Relaxed structures: Pbam Y4C5(010) on Fdd2 TiP2S6(110)

6 cells of Y4C5(010) on 1 of TiP2S6(110), with [100] along [1-10]; the film is strained by +2.4% and −4.1% in the plane and +0.2% along its normal. The learned potential PET-MAD placed the film on the substrate, for up to three pairs of terminations. DFT then relaxed up to 6 Å on each side of the interface, with the rest of the substrate held and the rest of the film rigid, and the same atoms of each slab alone.

The interface (60 C, 24 P, 72 S, 12 Ti and 48 Y atoms), relaxed in r2SCAN+rVV10:
216
Lattice="6.7234 0 0 0 21.0637 0 0 0 43.2" pbc="T T F"
S 5.022 15.742 6.689
S 4.814 12.388 6.926
S 1.912 14.223 6.939
P 3.812 14.361 7.267
S 1.493 6.889 7.356
S 4.95 8.815 7.414
S 1.943 10.344 7.354
P 1.526 8.688 8.394
Ti 4.107 10.923 8.403
P 6.114 8.797 9.039
P 4.075 14.108 9.49
Ti 1.368 6.149 9.553
S 0.266 4.04 9.918
S 3.133 12.355 10.029
S 2.817 1.649 10.088
S 3.351 4.986 10.13
S 2.458 8.289 10.144
S 5.829 10.478 10.077
S 6.043 14.176 10.056
S 5.968 7.073 10.153
S 0.046 20.786 10.228
S 6.518 17.447 10.378
S 3.131 19.415 10.365
S 3.189 15.631 10.501
P 2.095 3.449 10.589
P 6.372 19.184 11.392
Ti 5.274 15.76 11.662
Ti 1.937 21.037 11.736
P 4.254 19.194 12.03
P 2.033 3.409 12.813
S 0.65 15.524 12.993
S 4.094 17.452 13.028
S 0.743 19.42 13.087
S 3.872 20.79 13.197
S 1.149 1.654 13.315
S 3.992 3.622 13.25
S 0.572 12.186 13.261
S 4.451 14.154 13.326
S 4.572 10.259 13.379
S 4.35 6.92 13.548
S 0.977 8.888 13.489
S 1.07 4.993 13.583
P 6.41 13.94 13.763
P 4.195 8.674 14.553
Ti 3.138 5.261 14.859
Ti 6.5 10.526 14.859
P 2.082 8.674 15.165
P 6.59 13.94 15.956
S 5.207 4.993 16.135
S 1.927 6.92 16.17
S 5.3 8.888 16.229
S 1.705 10.259 16.339
S 5.128 1.654 16.403
S 1.826 14.154 16.392
S 2.284 3.622 16.468
S 5.705 12.186 16.457
S 2.405 20.79 16.521
S 5.534 19.42 16.631
S 5.627 15.524 16.725
S 2.183 17.452 16.69
P 4.244 3.409 16.905
P 2.028 19.206 17.695
Ti 0.972 15.792 18.001
Ti 4.333 21.058 18.001
P 6.638 19.206 18.307
P 4.423 3.409 19.098
S 3.04 15.524 19.277
S 6.484 17.452 19.312
S 3.133 19.42 19.371
S 6.382 3.622 19.534
S 2.962 12.186 19.545
S 6.262 20.79 19.481
S 3.538 1.654 19.599
S 0.118 14.154 19.61
S 0.239 10.259 19.663
S 0.016 6.92 19.832
S 3.367 8.888 19.773
S 3.46 4.993 19.867
P 2.077 13.94 20.047
P 6.591 8.664 20.845
Ti 5.563 5.249 21.131
Ti 2.115 10.563 21.137
P 4.471 8.689 21.447
S 1.048 18.507 21.622
S 4.131 17.417 21.834
S 0.979 1.762 21.878
S 4.391 21.053 22.085
S 0.952 5.045 22.422
P 1.95 13.926 22.356
Ti 0.049 20.565 22.425
S 4.363 6.934 22.512
S 0.929 8.82 22.558
S 4.085 10.237 22.726
S 0.483 15.289 22.791
P 4.04 19.209 22.841
P 0.123 3.287 22.923
S 4.806 3.614 22.921
S 1.302 12.062 22.87
S 3.741 14.482 23.097
Ti 2.171 16.936 23.054
P 1.874 19.321 23.519
S 5.72 18.966 24.022
S 6.666 0.59 24.544
P 0.317 2.547 25.064
Y 5.082 7.862 25.31
S 2.459 2.667 25.407
S 2.722 6.453 25.439
S 2.487 16.659 25.433
S 2.562 20.108 25.68
Y 4.561 4.562 25.966
Y 4.62 11.415 25.987
Y 4.518 14.92 26.079
Y 4.545 0.745 26.161
Y 4.527 18.387 26.332
C 6.181 2.738 26.521
C 6.125 9.702 26.517
C 6.125 6.229 26.572
C 6.049 13.12 26.651
C 5.963 16.545 26.859
Y 1.171 4.618 27.025
Y 0.966 11.444 26.985
Y 0.954 14.932 27.022
C 5.961 20.117 27.037
Y 1.181 7.966 27.084
Y 0.99 18.368 27.145
Y 1.097 0.76 27.161
C 3.584 11.391 28.337
C 3.567 4.416 28.435
C 3.419 14.907 28.439
C 3.442 0.94 28.508
C 3.188 7.939 28.586
C 3.253 18.391 28.575
Y 5.432 9.634 28.818
Y 5.54 2.704 28.948
Y 5.472 6.206 28.852
Y 5.477 13.131 28.963
Y 5.491 16.626 29.105
Y 5.527 20.204 29.213
C 0.452 4.469 29.313
C 0.421 11.371 29.336
C 0.449 0.933 29.413
C 0.371 7.927 29.385
C 0.426 14.872 29.369
C 0.417 18.397 29.449
C 3.826 4.412 29.738
C 3.802 7.921 29.743
C 3.763 11.385 29.664
C 3.791 14.885 29.713
C 3.834 0.945 29.77
C 3.796 18.418 29.77
Y 2.144 2.68 30.218
Y 2.118 6.156 30.221
Y 2.096 9.671 30.224
Y 2.131 13.138 30.183
Y 2.109 16.64 30.245
Y 2.13 20.216 30.234
C 0.182 4.424 30.625
C 0.142 11.391 30.64
C 0.242 0.949 30.732
C 0.237 7.906 30.71
C 0.265 14.871 30.692
C 0.274 18.418 30.768
Y 4.487 0.884 32.076
Y 4.487 4.395 32.076
Y 4.487 7.905 32.076
Y 4.487 11.416 32.076
Y 4.487 14.927 32.076
Y 4.487 18.437 32.076
C 2.859 2.635 32.597
C 2.859 6.145 32.597
C 2.859 9.656 32.597
C 2.859 13.166 32.597
C 2.859 16.677 32.597
C 2.859 20.188 32.597
Y 1.187 0.879 33.036
Y 1.187 4.39 33.036
Y 1.187 7.9 33.036
Y 1.187 11.411 33.036
Y 1.187 14.922 33.036
Y 1.187 18.432 33.036
C 5.561 0.874 34.464
C 5.561 4.385 34.464
C 5.561 7.895 34.464
C 5.561 11.406 34.464
C 5.561 14.916 34.464
C 5.561 18.427 34.464
Y 3.475 2.63 35.035
Y 3.475 6.141 35.035
Y 3.475 9.651 35.035
Y 3.475 13.162 35.035
Y 3.475 16.672 35.035
Y 3.475 20.183 35.035
C 1.749 0.876 35.342
C 1.749 4.387 35.342
C 1.749 7.897 35.342
C 1.749 11.408 35.342
C 1.749 14.918 35.342
C 1.749 18.429 35.342
C 5.192 0.874 35.737
C 5.192 4.384 35.737
C 5.192 7.895 35.737
C 5.192 11.405 35.737
C 5.192 14.916 35.737
C 5.192 18.427 35.737
Y 0.116 2.631 36.209
Y 0.116 6.141 36.209
Y 0.116 9.652 36.209
Y 0.116 13.163 36.209
Y 0.116 16.673 36.209
Y 0.116 20.184 36.209
C 1.794 0.87 36.64
C 1.794 4.381 36.64
C 1.794 7.892 36.64
C 1.794 11.402 36.64
C 1.794 14.913 36.64
C 1.794 18.424 36.64

The strained slab of Pbam Y4C5(010) alone (60 C and 48 Y atoms), relaxed in r2SCAN+rVV10:
108
Lattice="6.7234 0 0 0 21.0637 0 0 0 24" pbc="T T F"
Y 4.531 0.867 6.781
Y 4.531 4.378 6.781
Y 4.531 7.888 6.781
Y 4.531 11.399 6.781
Y 4.531 14.91 6.781
Y 4.531 18.42 6.781
C 6.04 2.623 7.248
C 6.039 6.133 7.248
C 6.039 9.644 7.248
C 6.039 13.154 7.248
C 6.04 16.665 7.248
C 6.04 20.175 7.248
Y 0.975 0.868 7.606
Y 0.975 4.378 7.606
Y 0.974 7.889 7.606
Y 0.974 11.399 7.606
Y 0.975 14.91 7.606
Y 0.975 18.421 7.606
C 3.595 0.867 9.017
C 3.595 4.378 9.017
C 3.595 7.889 9.017
C 3.595 11.399 9.017
C 3.595 14.91 9.017
C 3.595 18.42 9.017
Y 5.489 2.623 9.602
Y 5.489 6.133 9.602
Y 5.489 9.644 9.602
Y 5.489 13.155 9.602
Y 5.489 16.665 9.602
Y 5.489 20.176 9.602
C 0.464 0.867 9.928
C 0.464 4.378 9.927
C 0.464 7.889 9.927
C 0.464 11.399 9.927
C 0.464 14.91 9.927
C 0.464 18.421 9.927
C 3.788 0.868 10.339
C 3.788 4.378 10.339
C 3.789 7.889 10.339
C 3.789 11.399 10.339
C 3.788 14.91 10.339
C 3.788 18.421 10.339
Y 2.143 2.623 10.743
Y 2.143 6.133 10.743
Y 2.143 9.644 10.743
Y 2.143 13.155 10.743
Y 2.143 16.665 10.743
Y 2.143 20.176 10.743
C 0.159 0.867 11.226
C 0.159 4.378 11.226
C 0.16 7.889 11.226
C 0.16 11.399 11.226
C 0.16 14.91 11.226
C 0.159 18.421 11.226
Y 4.437 0.87 12.636
Y 4.437 4.381 12.636
Y 4.437 7.892 12.636
Y 4.437 11.402 12.636
Y 4.437 14.913 12.636
Y 4.437 18.424 12.636
C 2.809 2.621 13.157
C 2.809 6.131 13.157
C 2.809 9.642 13.157
C 2.809 13.153 13.157
C 2.809 16.663 13.157
C 2.809 20.174 13.157
Y 1.137 0.865 13.597
Y 1.137 4.376 13.597
Y 1.137 7.887 13.597
Y 1.137 11.397 13.597
Y 1.137 14.908 13.597
Y 1.137 18.419 13.597
C 5.511 0.86 15.023
C 5.511 4.371 15.023
C 5.511 7.882 15.023
C 5.511 11.392 15.023
C 5.511 14.903 15.023
C 5.511 18.413 15.023
Y 3.425 2.616 15.595
Y 3.425 6.127 15.595
Y 3.425 9.637 15.595
Y 3.425 13.148 15.595
Y 3.425 16.659 15.595
Y 3.425 20.169 15.595
C 1.699 0.862 15.902
C 1.699 4.373 15.902
C 1.699 7.883 15.902
C 1.699 11.394 15.902
C 1.699 14.905 15.902
C 1.699 18.415 15.902
C 5.143 0.86 16.297
C 5.143 4.37 16.297
C 5.143 7.881 16.297
C 5.143 11.392 16.297
C 5.143 14.902 16.297
C 5.143 18.413 16.297
Y 0.066 2.617 16.769
Y 0.066 6.128 16.769
Y 0.066 9.638 16.769
Y 0.066 13.149 16.769
Y 0.066 16.66 16.769
Y 0.066 20.17 16.769
C 1.744 0.857 17.2
C 1.744 4.367 17.2
C 1.744 7.878 17.2
C 1.744 11.389 17.2
C 1.744 14.899 17.2
C 1.744 18.41 17.2

The interface (60 C, 24 P, 72 S, 12 Ti and 48 Y atoms), relaxed in r2SCAN+rVV10:
216
Lattice="6.7234 0 0 0 21.0637 0 0 0 44.8" pbc="T T F"
S 5.022 15.742 6.709
S 4.814 12.388 6.945
S 1.912 14.223 6.959
P 3.812 14.361 7.286
S 1.493 6.889 7.375
S 4.95 8.815 7.433
S 1.943 10.344 7.373
P 1.526 8.688 8.413
Ti 4.107 10.923 8.422
P 6.114 8.797 9.059
P 4.075 14.108 9.509
Ti 1.368 6.149 9.572
S 0.266 4.04 9.938
S 3.133 12.355 10.048
S 2.817 1.649 10.107
S 3.351 4.986 10.15
S 5.829 10.478 10.096
S 6.043 14.176 10.076
S 5.968 7.073 10.172
S 2.458 8.289 10.163
S 0.046 20.786 10.247
S 6.518 17.447 10.397
S 3.131 19.415 10.384
S 3.189 15.631 10.52
P 2.095 3.449 10.608
P 6.372 19.184 11.412
Ti 5.274 15.76 11.682
Ti 1.937 21.037 11.756
P 4.254 19.194 12.049
P 2.033 3.409 12.832
S 0.65 15.524 13.012
S 4.094 17.452 13.047
S 0.743 19.42 13.106
S 3.872 20.79 13.216
S 1.149 1.654 13.334
S 3.992 3.622 13.269
S 0.572 12.186 13.28
S 4.451 14.154 13.345
S 4.572 10.259 13.398
S 0.977 8.888 13.508
S 1.07 4.993 13.602
S 4.35 6.92 13.567
P 6.41 13.94 13.782
P 4.195 8.674 14.572
Ti 3.138 5.261 14.878
Ti 6.5 10.526 14.878
P 2.082 8.674 15.184
P 6.59 13.94 15.975
S 5.207 4.993 16.154
S 1.927 6.92 16.189
S 5.3 8.888 16.248
S 5.128 1.654 16.422
S 1.705 10.259 16.358
S 1.826 14.154 16.411
S 2.284 3.622 16.487
S 5.705 12.186 16.477
S 2.405 20.79 16.541
S 5.627 15.524 16.744
S 2.183 17.452 16.709
S 5.534 19.42 16.65
P 4.244 3.409 16.924
P 2.028 19.206 17.715
Ti 0.972 15.792 18.02
Ti 4.333 21.058 18.02
P 6.638 19.206 18.326
P 4.423 3.409 19.117
S 3.04 15.524 19.297
S 6.484 17.452 19.332
S 3.133 19.42 19.391
S 6.262 20.79 19.5
S 3.538 1.654 19.619
S 6.382 3.622 19.553
S 2.962 12.186 19.564
S 0.118 14.154 19.629
S 0.239 10.259 19.683
S 3.367 8.888 19.792
S 3.46 4.993 19.886
S 0.016 6.92 19.851
P 2.077 13.94 20.066
P 6.576 8.666 20.86
Ti 5.554 5.236 21.168
Ti 2.161 10.532 21.15
P 4.46 8.649 21.483
S 4.478 17.749 22.172
P 2.139 13.983 22.3
S 0.98 19.652 22.334
S 0.955 5.07 22.362
S 4.329 6.898 22.496
S 0.966 8.88 22.535
S 0.974 1.695 22.574
S 4.649 0.212 22.686
S 4.067 10.238 22.671
S 4.839 3.606 22.824
S 0.975 15.567 22.846
S 1.379 12.169 22.871
S 4.051 14.364 22.865
P 0.109 3.443 23.209
P 4.188 19.391 23.37
Ti 3.035 16.446 23.569
P 2.137 18.799 23.811
Ti 6.67 0.002 23.903
S 5.313 19.257 25.07
S 2.53 3.601 25.284
P 0.426 3.597 25.396
S 1.662 19.924 25.525
S 3.008 16.463 25.82
S 6.511 1.607 25.876
S 5.468 5.701 26.535
Y 2.449 1.398 26.945
Y 2.535 12.077 27.051
Y 3.548 18.845 27.298
C 4.617 6.82 27.58
Y 3.041 4.884 27.674
C 4.247 10.763 27.845
C 5.563 17.386 27.832
C 4.2 0.096 27.922
C 4.283 13.31 27.914
C 4.028 2.631 28.133
Y 3.072 8.547 28.138
Y 3.187 15.508 28.183
C 1.435 10.436 28.522
C 1.47 6.722 28.595
C 1.524 13.664 28.623
C 5.013 20.483 28.634
C 1.464 3.133 28.677
C 4.896 10.089 28.723
C 5.02 14.007 28.699
C 4.768 3.46 28.774
C 1.585 21.028 28.791
C 4.721 6.909 28.93
C 4.876 17.214 28.901
C 2.157 17.668 28.895
Y 6.227 1.525 29.083
Y 6.373 5.083 29.167
Y 6.327 12.021 29.199
Y 0.038 19.03 29.299
Y 6.464 8.499 29.363
Y 6.607 15.571 29.386
C 1.673 10.315 29.803
C 1.606 3.318 29.934
C 1.803 6.731 29.851
C 1.723 13.723 29.907
C 1.749 17.241 30.053
C 1.693 20.955 30.056
Y 3.981 3.279 31.149
Y 4.044 20.759 31.097
Y 4.076 6.769 31.189
Y 4.023 10.257 31.176
Y 4.041 13.796 31.189
Y 4.069 17.299 31.173
C 5.579 1.492 31.503
C 5.671 4.99 31.627
C 5.725 8.528 31.645
C 5.621 12.02 31.552
C 5.704 15.505 31.648
C 5.716 19.065 31.612
Y 0.519 3.236 32.146
Y 0.625 6.737 32.183
Y 0.603 10.294 32.152
Y 0.599 13.745 32.179
Y 0.608 17.286 32.211
Y 0.558 20.852 32.192
C 3.04 3.246 33.536
C 3.04 6.757 33.536
C 3.04 10.268 33.536
C 3.04 13.778 33.536
C 3.04 17.289 33.536
C 3.04 20.799 33.536
Y 5.004 1.491 34.027
Y 5.004 5.002 34.027
Y 5.004 8.512 34.027
Y 5.004 12.023 34.027
Y 5.004 15.534 34.027
Y 5.004 19.044 34.027
C 6.664 3.245 34.475
C 6.664 6.755 34.475
C 6.664 10.266 34.475
C 6.664 13.777 34.475
C 6.664 17.287 34.475
C 6.664 20.798 34.475
C 3.353 3.248 34.838
C 3.353 6.758 34.838
C 3.353 10.269 34.838
C 3.353 13.78 34.838
C 3.353 17.29 34.838
C 3.353 20.801 34.838
Y 1.643 1.493 35.167
Y 1.643 5.003 35.167
Y 1.643 8.514 35.167
Y 1.643 12.025 35.167
Y 1.643 15.535 35.167
Y 1.643 19.046 35.167
C 6.476 3.25 35.8
C 6.476 6.761 35.8
C 6.476 10.272 35.8
C 6.476 13.782 35.8
C 6.476 17.293 35.8
C 6.476 20.804 35.8
Y 3.922 3.25 37.149
Y 3.922 6.761 37.149
Y 3.922 10.271 37.149
Y 3.922 13.782 37.149
Y 3.922 17.293 37.149
Y 3.922 20.803 37.149
C 2.248 1.495 37.506
C 2.248 5.006 37.506
C 2.248 8.516 37.506
C 2.248 12.027 37.506
C 2.248 15.537 37.506
C 2.248 19.048 37.506
Y 0.715 3.25 38.004
Y 0.715 6.76 38.004
Y 0.715 10.271 38.004
Y 0.715 13.781 38.004
Y 0.715 17.292 38.004
Y 0.715 20.803 38.004

The strained slab of Pbam Y4C5(010) alone (60 C and 48 Y atoms), relaxed in r2SCAN+rVV10:
108
Lattice="6.7234 0 0 0 21.0637 0 0 0 24" pbc="T T F"
C 4.564 3.091 6.791
C 4.564 6.601 6.79
C 4.564 10.111 6.791
C 4.564 13.624 6.79
C 4.563 17.133 6.79
C 4.564 20.643 6.791
Y 2.917 1.337 7.158
Y 2.917 4.847 7.157
Y 2.917 8.358 7.157
Y 2.917 11.868 7.159
Y 2.916 15.379 7.156
Y 2.917 18.89 7.158
C 1.294 3.093 7.794
C 1.294 6.604 7.794
C 1.294 10.114 7.794
C 1.294 13.625 7.794
C 1.294 17.135 7.794
C 1.293 20.646 7.794
C 4.573 3.094 8.094
C 4.573 6.604 8.094
C 4.574 10.115 8.094
C 4.574 13.625 8.094
C 4.573 17.136 8.094
C 4.573 20.647 8.094
Y 6.257 1.338 8.384
Y 6.257 4.849 8.384
Y 6.257 8.36 8.384
Y 6.257 11.87 8.385
Y 6.257 15.381 8.384
Y 6.257 18.891 8.384
C 1.766 3.092 9.025
C 1.766 6.603 9.025
C 1.767 10.113 9.025
C 1.767 13.624 9.025
C 1.767 17.135 9.025
C 1.767 20.645 9.025
Y 4.011 3.094 10.403
Y 4.011 6.604 10.403
Y 4.011 10.115 10.403
Y 4.011 13.625 10.403
Y 4.011 17.136 10.403
Y 4.011 20.647 10.403
C 5.7 1.339 10.798
C 5.7 4.849 10.798
C 5.7 8.36 10.798
C 5.7 11.87 10.798
C 5.7 15.381 10.798
C 5.7 18.892 10.798
Y 0.57 3.094 11.337
Y 0.57 6.605 11.337
Y 0.57 10.115 11.337
Y 0.57 13.626 11.337
Y 0.57 17.136 11.337
Y 0.57 20.647 11.337
C 3.053 3.094 12.734
C 3.053 6.605 12.734
C 3.053 10.116 12.734
C 3.053 13.626 12.734
C 3.053 17.137 12.734
C 3.053 20.647 12.734
Y 5.017 1.339 13.225
Y 5.017 4.849 13.225
Y 5.017 8.36 13.225
Y 5.017 11.871 13.225
Y 5.017 15.381 13.225
Y 5.017 18.892 13.225
C 6.677 3.093 13.673
C 6.677 6.603 13.673
C 6.677 10.114 13.673
C 6.677 13.624 13.673
C 6.677 17.135 13.673
C 6.677 20.646 13.673
C 3.366 3.096 14.036
C 3.366 6.606 14.036
C 3.366 10.117 14.036
C 3.366 13.627 14.036
C 3.366 17.138 14.036
C 3.366 20.649 14.036
Y 1.656 1.341 14.365
Y 1.656 4.851 14.365
Y 1.656 8.362 14.365
Y 1.656 11.873 14.365
Y 1.656 15.383 14.365
Y 1.656 18.894 14.365
C 6.489 3.098 14.998
C 6.489 6.609 14.998
C 6.489 10.12 14.998
C 6.489 13.63 14.998
C 6.489 17.141 14.998
C 6.489 20.651 14.998
Y 3.935 3.098 16.347
Y 3.935 6.609 16.347
Y 3.935 10.119 16.347
Y 3.935 13.63 16.347
Y 3.935 17.14 16.347
Y 3.935 20.651 16.347
C 2.261 1.343 16.704
C 2.261 4.854 16.704
C 2.261 8.364 16.704
C 2.261 11.875 16.704
C 2.261 15.385 16.704
C 2.261 18.896 16.704
Y 0.728 3.098 17.202
Y 0.728 6.608 17.202
Y 0.728 10.119 17.202
Y 0.728 13.629 17.202
Y 0.728 17.14 17.202
Y 0.728 20.651 17.202
